Relaxed structures from a DFT study of an adlayer of OH on Al-terminated Al3Ta(110)

They can include metastable forms and reference structures, such as a clean host or a free molecule. Learned potentials proposed many of the starting structures, and made any amorphous part.

A slab (Al66H28O28Ta18), relaxed in rev-vdW-DF2 with the first 48 atoms held:
140
Lattice="10.8783 0 0 -2.7196 12.8247 0 0 0 25" pbc="T T F"
Al 1.36 2.138 6
Al 4.079 2.138 6
Al 6.799 2.138 6
Al 9.518 2.138 6
Al -1.36 6.412 6
Al 1.36 6.412 6
Al 4.079 6.412 6
Al 6.799 6.412 6
Al -1.36 10.687 6
Al 1.36 10.687 6
Al 4.079 10.687 6
Al 6.799 10.687 6
Al 0 0 7.36
Ta 2.72 0 7.36
Al 5.439 0 7.36
Ta 8.159 0 7.36
Ta 0 4.275 7.36
Al 2.72 4.275 7.36
Ta 5.439 4.275 7.36
Al 8.159 4.275 7.36
Al 0 8.55 7.36
Ta 2.72 8.55 7.36
Al 5.439 8.55 7.36
Ta 8.159 8.55 7.36
Al 1.36 2.138 8.72
Al 4.079 2.138 8.72
Al 6.799 2.138 8.72
Al 9.518 2.138 8.72
Al -1.36 6.412 8.72
Al 1.36 6.412 8.72
Al 4.079 6.412 8.72
Al 6.799 6.412 8.72
Al -1.36 10.687 8.72
Al 1.36 10.687 8.72
Al 4.079 10.687 8.72
Al 6.799 10.687 8.72
Ta 0 0 10.079
Al 2.72 0 10.079
Ta 5.439 0 10.079
Al 8.159 0 10.079
Al 0 4.275 10.079
Ta 2.72 4.275 10.079
Al 5.439 4.275 10.079
Ta 8.159 4.275 10.079
Ta 0 8.55 10.079
Al 2.72 8.55 10.079
Ta 5.439 8.55 10.079
Al 8.159 8.55 10.079
Al 1.395 6.369 11.415
Al 4.049 6.369 11.418
Al 6.832 6.367 11.413
Al 9.486 6.365 11.412
Al 1.373 2.212 11.461
Al 4.066 2.216 11.451
Al 6.816 2.216 11.457
Al 9.507 2.215 11.455
Al -1.355 10.639 11.53
Al 1.355 10.64 11.537
Al 4.083 10.639 11.533
Al 6.795 10.643 11.532
Al 5.44 8.252 12.75
Ta 2.718 8.519 12.679
Ta 8.16 8.522 12.678
Ta -0.001 12.808 12.686
Ta 5.434 12.81 12.686
Ta 0.004 4.331 12.831
Ta 5.446 4.333 12.831
Al -0.005 8.233 12.755
Al 0.001 0.239 12.933
Al 5.442 0.271 12.93
Al 2.724 4.305 12.923
Al 8.165 4.325 12.927
O 9.548 1.044 14.145
O 4.113 1.064 14.143
O -1.295 7.678 14.12
O 1.277 7.731 14.13
O 4.156 7.734 14.127
O 6.724 7.694 14.112
O 1.328 1.024 14.181
O 6.768 1.05 14.18
Al -1.277 11.02 14.362
Al 6.729 11.043 14.372
Al 1.278 11.071 14.385
Al 4.172 11.053 14.369
O 8.161 9.851 14.715
O 2.721 9.924 14.789
Al 9.624 2.833 14.943
Al 1.263 5.83 14.935
Al 4.169 5.842 14.921
Al 6.71 5.878 14.916
Al 9.593 5.857 14.939
H -1.114 8.255 14.897
H 4.425 8.341 14.861
H 6.54 8.279 14.883
H 1.009 8.352 14.854
H 1.262 0.425 14.998
H 9.569 0.439 14.967
H 4.133 0.459 14.964
H 6.702 0.458 14.999
Al 1.306 2.806 14.991
Al 4.172 2.842 14.969
Al 6.739 2.845 14.981
O 0.018 9.81 15.201
O 5.454 9.812 15.196
H 8.165 9.387 15.582
H 2.742 9.706 15.749
H 2.711 7.474 15.775
O 2.717 6.511 15.871
O 8.151 6.609 15.878
O 2.749 2.229 16.004
O 8.186 2.264 15.987
O -1.436 11.92 15.989
O 4.016 11.946 16.002
O 1.346 12.04 15.972
O 6.795 12.005 15.959
H 2.806 1.264 16.123
H 8.217 1.3 16.121
O 0.003 2.034 16.106
O 5.456 2.062 16.113
O 0.004 6.708 16.084
O 5.424 6.731 16.074
O 1.356 4.364 16.164
O 4.079 4.383 16.154
O 6.793 4.42 16.198
O 9.527 4.381 16.181
H -0.001 9.977 16.164
H 5.476 9.989 16.158
H -0.553 12.05 16.398
H 2.244 12.147 16.368
H 4.907 12.068 16.399
H 7.696 12.097 16.354
H 0.484 4.341 16.611
H 5.895 4.383 16.595
H 8.685 4.239 16.666
H 3.24 4.37 16.666
H 8.093 6.183 16.751
H -0.035 2.357 17.02
H 5.413 2.385 17.026
H 0.024 6.348 16.985
H 5.352 6.362 16.969

A slab (Al66H28O28Ta18), relaxed in rev-vdW-DF2 with the first 48 atoms held:
140
Lattice="10.8783 0 0 -2.7196 12.8247 0 0 0 25" pbc="T T F"
Al 1.36 2.138 6
Al 4.079 2.138 6
Al 6.799 2.138 6
Al 9.518 2.138 6
Al -1.36 6.412 6
Al 1.36 6.412 6
Al 4.079 6.412 6
Al 6.799 6.412 6
Al -1.36 10.687 6
Al 1.36 10.687 6
Al 4.079 10.687 6
Al 6.799 10.687 6
Al 0 0 7.36
Ta 2.72 0 7.36
Al 5.439 0 7.36
Ta 8.159 0 7.36
Ta 0 4.275 7.36
Al 2.72 4.275 7.36
Ta 5.439 4.275 7.36
Al 8.159 4.275 7.36
Al 0 8.55 7.36
Ta 2.72 8.55 7.36
Al 5.439 8.55 7.36
Ta 8.159 8.55 7.36
Al 1.36 2.138 8.72
Al 4.079 2.138 8.72
Al 6.799 2.138 8.72
Al 9.518 2.138 8.72
Al -1.36 6.412 8.72
Al 1.36 6.412 8.72
Al 4.079 6.412 8.72
Al 6.799 6.412 8.72
Al -1.36 10.687 8.72
Al 1.36 10.687 8.72
Al 4.079 10.687 8.72
Al 6.799 10.687 8.72
Ta 0 0 10.079
Al 2.72 0 10.079
Ta 5.439 0 10.079
Al 8.159 0 10.079
Al 0 4.275 10.079
Ta 2.72 4.275 10.079
Al 5.439 4.275 10.079
Ta 8.159 4.275 10.079
Ta 0 8.55 10.079
Al 2.72 8.55 10.079
Ta 5.439 8.55 10.079
Al 8.159 8.55 10.079
Al 4.065 2.196 11.447
Al 6.813 2.213 11.448
Al 9.466 2.216 11.44
Al 4.032 6.361 11.422
Al 6.85 6.356 11.444
Al 1.378 2.208 11.478
Al 1.37 6.377 11.457
Al 9.49 6.351 11.458
Al 4.096 10.642 11.523
Al -1.361 10.697 11.546
Al 1.369 10.663 11.513
Al 6.796 10.668 11.46
Ta 0.048 12.82 12.62
Al -0.053 8.453 12.736
Ta 2.728 8.549 12.666
Ta 8.145 8.605 12.741
Ta 5.418 12.795 12.672
Ta 5.424 4.308 12.835
Al 5.446 8.148 12.828
Al 5.429 0.289 12.898
Al -0.037 0.385 12.875
Ta 0.005 4.283 12.896
Al 2.722 4.261 12.863
Al 8.149 4.262 12.943
O -1.313 7.633 14.133
O 1.212 7.895 14.093
Al 6.823 10.773 14.105
O 1.284 0.282 14.155
O 9.557 0.912 14.204
O 4.07 0.963 14.154
O 6.71 1.002 14.163
O 4.096 7.656 14.152
O 6.728 7.652 14.2
Al 1.092 10.956 14.364
Al 4.233 11.015 14.389
Al 1.168 6.101 14.475
O 2.699 9.941 14.636
Al 4.081 2.772 14.873
Al 4.115 5.754 14.923
H 4.331 8.212 14.933
H 0.963 8.415 14.905
H 9.566 0.193 14.967
H 4.05 0.383 14.995
H 6.644 0.403 14.979
H 2.09 1.517 14.955
Al 9.563 2.624 14.985
Al 6.653 2.783 15.021
Al 9.549 5.711 14.985
Al 6.679 5.802 15.024
H -1.103 8.03 15.004
H 6.535 8.256 14.953
H -1.475 12.535 14.997
O 5.421 9.745 15.16
O 0.035 9.7 15.449
Al -1.831 10.148 15.404
O 2.434 2.287 15.489
Al 1.04 3.436 15.518
H 2.757 9.472 15.497
O 2.556 6.351 15.677
O 6.822 11.818 15.813
O 8.142 6.376 15.943
O 1.251 11.924 15.936
O 8.091 2.12 15.995
O 0.007 6.55 15.981
O 3.974 11.928 15.98
H 8.045 1.157 16.118
O 5.305 1.964 16.083
O 4.005 4.245 16.15
O 9.481 4.203 16.061
O 5.335 6.623 16.112
H 5.651 9.982 16.081
O 6.682 4.282 16.204
H 8.192 7.352 16.154
H 0.374 1.231 16.288
O -0.039 2.111 16.284
O -1.487 11.707 16.298
H 2.156 12.036 16.311
H 0.345 9.889 16.361
H 7.601 11.921 16.399
H 4.841 11.986 16.431
H 2.298 5.844 16.482
H -0.544 11.888 16.534
H 5.772 4.267 16.576
O 8.395 8.957 16.57
H 0.251 5.966 16.729
H 3.232 4.197 16.763
H 8.793 4.182 16.756
H 5.259 2.303 16.991
O 1.455 4.393 17.04
H 5.341 6.288 17.024
H 8.664 8.987 17.503
H 1.077 3.958 17.822

A slab (Al66H28O28Ta18), relaxed in rev-vdW-DF2 with the first 48 atoms held:
140
Lattice="10.8783 0 0 -2.7196 12.8247 0 0 0 25" pbc="T T F"
Al 1.36 2.138 6
Al 4.079 2.138 6
Al 6.799 2.138 6
Al 9.518 2.138 6
Al -1.36 6.412 6
Al 1.36 6.412 6
Al 4.079 6.412 6
Al 6.799 6.412 6
Al -1.36 10.687 6
Al 1.36 10.687 6
Al 4.079 10.687 6
Al 6.799 10.687 6
Al 0 0 7.36
Ta 2.72 0 7.36
Al 5.439 0 7.36
Ta 8.159 0 7.36
Ta 0 4.275 7.36
Al 2.72 4.275 7.36
Ta 5.439 4.275 7.36
Al 8.159 4.275 7.36
Al 0 8.55 7.36
Ta 2.72 8.55 7.36
Al 5.439 8.55 7.36
Ta 8.159 8.55 7.36
Al 1.36 2.138 8.72
Al 4.079 2.138 8.72
Al 6.799 2.138 8.72
Al 9.518 2.138 8.72
Al -1.36 6.412 8.72
Al 1.36 6.412 8.72
Al 4.079 6.412 8.72
Al 6.799 6.412 8.72
Al -1.36 10.687 8.72
Al 1.36 10.687 8.72
Al 4.079 10.687 8.72
Al 6.799 10.687 8.72
Ta 0 0 10.079
Al 2.72 0 10.079
Ta 5.439 0 10.079
Al 8.159 0 10.079
Al 0 4.275 10.079
Ta 2.72 4.275 10.079
Al 5.439 4.275 10.079
Ta 8.159 4.275 10.079
Ta 0 8.55 10.079
Al 2.72 8.55 10.079
Ta 5.439 8.55 10.079
Al 8.159 8.55 10.079
Al 1.396 2.201 11.41
Al 4.071 2.205 11.429
Al 6.801 2.197 11.421
Al 9.479 2.197 11.4
Al 4.046 6.359 11.427
Al 6.781 10.674 11.434
Al 6.854 6.341 11.46
Al 1.363 6.381 11.454
Al 9.507 6.364 11.46
Al 4.091 10.647 11.538
Al 1.381 10.677 11.509
Al -1.372 10.74 11.586
Ta 2.773 0.062 12.626
Ta 8.155 0.003 12.671
Ta 2.74 8.509 12.68
Ta 8.134 8.605 12.661
Ta 5.435 4.292 12.829
Al 5.485 8.216 12.841
Al 5.458 0.311 12.901
Al -0.03 0.47 12.901
Al 8.148 4.11 12.907
Ta 0.006 4.221 12.852
Al 2.728 4.267 12.921
Al 0.02 8.599 12.945
O 4.123 1.038 14.129
O 1.327 7.61 14.075
O 4.166 7.657 14.148
O -1.364 7.829 14.116
Al 6.847 10.851 14.073
O 1.328 0.701 14.195
O 6.767 1.006 14.19
O 9.535 1.021 14.186
O 6.825 7.619 14.181
Al 1.231 11.028 14.287
Al -1.188 6.027 14.396
Al 4.246 10.995 14.353
O 2.721 9.901 14.689
H 9.584 0.324 14.932
H 4.14 0.416 14.937
Al 6.707 5.731 14.919
Al 4.159 5.824 14.944
H 4.399 8.247 14.908
O 0.006 9.773 14.92
H 1.312 0.077 15.013
H 6.709 0.387 14.995
Al 1.279 2.623 14.966
Al 4.165 2.798 14.953
Al 6.726 2.765 15.043
Al 1.251 5.636 14.966
H 1.545 7.969 14.959
H 6.78 8.179 14.987
H -1.675 8.143 15.063
O 5.481 9.766 15.086
Al 9.617 2.842 15.179
Al -1.767 10.384 15.194
O 8.34 6.038 15.593
H 0.224 9.137 15.637
H 2.762 9.574 15.617
O 6.888 11.819 15.809
O 2.673 6.521 15.861
O -0.037 6.568 15.946
O 1.326 11.978 15.882
O 2.734 2.118 15.956
H 5.713 9.973 16.015
O 4.031 11.901 15.962
H 2.836 1.161 16.104
H 8.202 1.18 16.098
O 0.031 1.859 16.144
O 5.405 1.965 16.118
O 8.147 2.152 16.079
O 5.473 6.631 16.086
O 1.358 4.236 16.215
O 4.023 4.316 16.168
O 6.69 4.281 16.216
H 8.625 5.287 16.212
O 8.626 8.986 16.212
O -1.334 11.828 16.157
H 2.219 12.046 16.298
H 7.671 12.056 16.348
H -0.376 11.855 16.403
H 4.914 11.966 16.383
H 3.154 4.191 16.616
H 5.781 4.254 16.583
O 9.635 4.131 16.687
H 0.484 4.207 16.69
H -0.387 6.049 16.695
H 2.644 6.176 16.771
H 5.381 2.283 17.034
H 5.512 6.264 16.985
H 0.16 2.157 17.059
H 8.982 8.723 17.075
H 9.053 3.714 17.348
